Relaxed surfaces of Ge4TeSe3 (R3m)

Miller indices refer to the conventional cell with roughly a = 8.1 Å, c = 10.8 Å. A slab's termination, or an adsorbate's site, needn't be the most stable one. Unless it was free, the lattice is the bulk crystal's, which may come from another functional.

A (10-11) slab (12 Ge, 9 Se and 3 Te atoms), relaxed in r2SCAN+rVV10 with the first 8 atoms held:
24
Lattice="5.8156 0 0 -0.3747 5.8035 0 0 0 28.9855" pbc="T T F"
Ge 5.433 0.358 12.923
Ge 2.372 3.228 13.004
Se 2.249 0.626 13.175
Se 4.961 3.519 13.175
Ge 2.372 0.613 15.783
Ge 4.982 3.397 15.783
Te 1.956 3.618 15.991
Se 4.961 0.801 16.063
Ge 2.521 3.088 7.277
Ge 5.615 0.188 7.434
Se 2.362 0.485 7.417
Se 5.109 3.415 7.417
Ge 2.641 0.364 9.969
Se 5.264 0.517 9.997
Ge 5.248 3.145 9.969
Te 2.212 3.378 9.994
Ge 5.202 0.576 19.019
Se 2.012 0.827 18.955
Se 4.745 3.743 18.955
Ge 2.104 3.48 19.077
Ge 2.324 0.688 21.493
Ge 4.904 3.44 21.493
Se 4.869 0.888 21.596
Te 1.849 3.718 21.866

A (11-20) slab (12 Ge, 9 Se and 3 Te atoms), relaxed in r2SCAN+rVV10 with the first 12 atoms held:
24
Lattice="5.8156 0 0 0.7494 8.4521 0 0 0 26.1808" pbc="T T F"
Ge 3.069 2.155 11.021
Se 0.48 2.484 11.096
Se 0.855 6.71 11.108
Ge 3.444 6.381 11.182
Te 3.11 0.26 13.09
Ge 0.382 4.236 13.09
Se 3.567 4.603 13.09
Ge 0.833 8.409 13.09
Ge 3.444 6.381 14.999
Se 0.48 2.484 15.085
Se 0.855 6.71 15.073
Ge 3.069 2.155 15.16
Se 0.539 2.423 7.32
Ge 3.059 2.362 7.33
Te 3.488 4.625 8.861
Se 3.376 0.521 9.097
Ge 0.392 4.217 9.082
Ge 0.112 0.596 9.198
Ge 0.112 0.596 16.983
Se 3.376 0.521 17.084
Ge 0.392 4.217 17.099
Te 3.488 4.625 17.32
Se 0.539 2.423 18.861
Ge 3.059 2.362 18.851

A (10-11) slab (12 Ge, 9 Se and 3 Te atoms), relaxed in r2SCAN+rVV10 with the first 8 atoms held:
24
Lattice="5.8156 0 0 -0.3747 5.8035 0 0 0 29.0306" pbc="T T F"
Ge 2.372 0.613 12.923
Ge 4.982 3.397 12.923
Te 1.956 3.618 13.131
Se 4.961 0.801 13.203
Ge 5.059 0.71 15.856
Ge 1.997 3.58 15.937
Se 1.874 0.977 16.108
Se 4.586 3.87 16.108
Te 1.956 3.618 7.225
Ge 2.466 0.554 7.533
Se 5.016 0.75 7.528
Ge 5.047 3.307 7.533
Ge 5.314 0.47 10.094
Se 2.134 0.714 10.109
Ge 2.198 3.392 10.09
Se 4.866 3.628 10.109
Te 1.654 3.901 18.925
Ge 2.099 0.89 19.045
Se 4.715 1.031 19.003
Ge 4.688 3.651 19.045
Ge 5.026 0.741 21.555
Se 1.792 1.032 21.632
Se 4.526 3.948 21.632
Ge 1.965 3.61 21.666

A (10-14) slab (20 Ge, 15 Se and 5 Te atoms), relaxed in r2SCAN+rVV10 with the first 14 atoms held:
40
Lattice="7.9551 0 0 0 9.8542 0 0 0 26.2877" pbc="T T F"
Se 0 2.557 10.867
Ge 1.908 4.145 11.675
Ge 6.047 4.145 11.675
Se 1.995 9.19 12.118
Se 5.96 9.19 12.118
Ge 0 0.889 12.935
Ge 3.978 0.804 12.973
Te 0 5.931 13.231
Se 3.978 5.989 13.361
Ge 2.069 7.577 14.17
Ge 5.886 7.577 14.17
Se 1.983 2.768 14.612
Se 5.972 2.768 14.612
Ge 3.978 4.321 15.429
Se 1.979 2.109 7.331
Se 5.976 2.109 7.331
Ge 3.978 3.543 8.072
Te 0 8.688 8.056
Ge 0 3.455 8.264
Se 3.978 8.747 8.359
Ge 2.034 0.357 9.186
Ge 5.921 0.357 9.186
Se 1.977 5.716 9.676
Se 5.978 5.716 9.676
Ge 0 7.237 10.377
Ge 3.978 7.247 10.46
Te 3.978 2.497 10.685
Ge 0 4.271 15.483
Te 3.978 9.419 15.798
Se 0 9.485 15.815
Ge 1.899 1.28 16.692
Ge 6.056 1.28 16.692
Se 1.97 6.283 16.91
Se 5.985 6.283 16.91
Ge 0 7.79 17.757
Ge 3.978 7.635 17.878
Se 3.978 3.227 18.254
Te 0 3.063 18.492
Ge 2.129 4.735 19.054
Ge 5.826 4.735 19.054

A (21-31) slab (20 Ge, 15 Se and 5 Te atoms), relaxed in r2SCAN+rVV10 with the first 16 atoms held:
40
Lattice="5.8156 0 0 1.124 13.2875 0 0 0 28.1916" pbc="T T F"
Ge 0.459 1.609 12.088
Te 3.485 1.899 12.179
Ge 3.818 8.311 12.19
Se 1.229 8.647 12.218
Ge 4.193 12.391 13.302
Ge 0.757 5.692 13.369
Se 3.942 6.043 13.479
Se 1.604 12.683 13.471
Ge 1.208 9.674 14.618
Ge 3.444 3.088 14.72
Se 0.855 3.424 14.748
Te 4.234 9.964 14.709
Ge 3.818 7.168 15.832
Ge 0.382 0.469 15.899
Se 3.567 0.82 16.009
Se 1.229 7.46 16.001
Ge 3.435 5.628 7.261
Se 0.904 5.686 7.266
Ge 0.502 3.391 8.48
Se 3.768 3.409 8.472
Te 3.836 7.3 9.428
Ge 0.75 6.826 9.507
Ge 3.092 0.39 9.838
Se 0.586 0.562 9.819
Se 0.843 4.544 10.835
Ge 3.501 4.505 10.782
Se 4.477 11.363 10.992
Ge 1.208 11.246 11.208
Ge 0.694 4.314 17.162
Te 3.808 4.729 17.311
Ge 4.21 11.274 17.314
Se 1.54 11.385 17.251
Se 0.762 1.99 18.206
Ge 3.256 1.936 18.29
Se 4.448 9.032 18.531
Ge 1.177 9.05 18.519
Ge 1.416 12.449 19.675
Te 4.507 12.765 19.995
Se 1.576 10.231 20.847
Ge 4.105 10.163 20.818
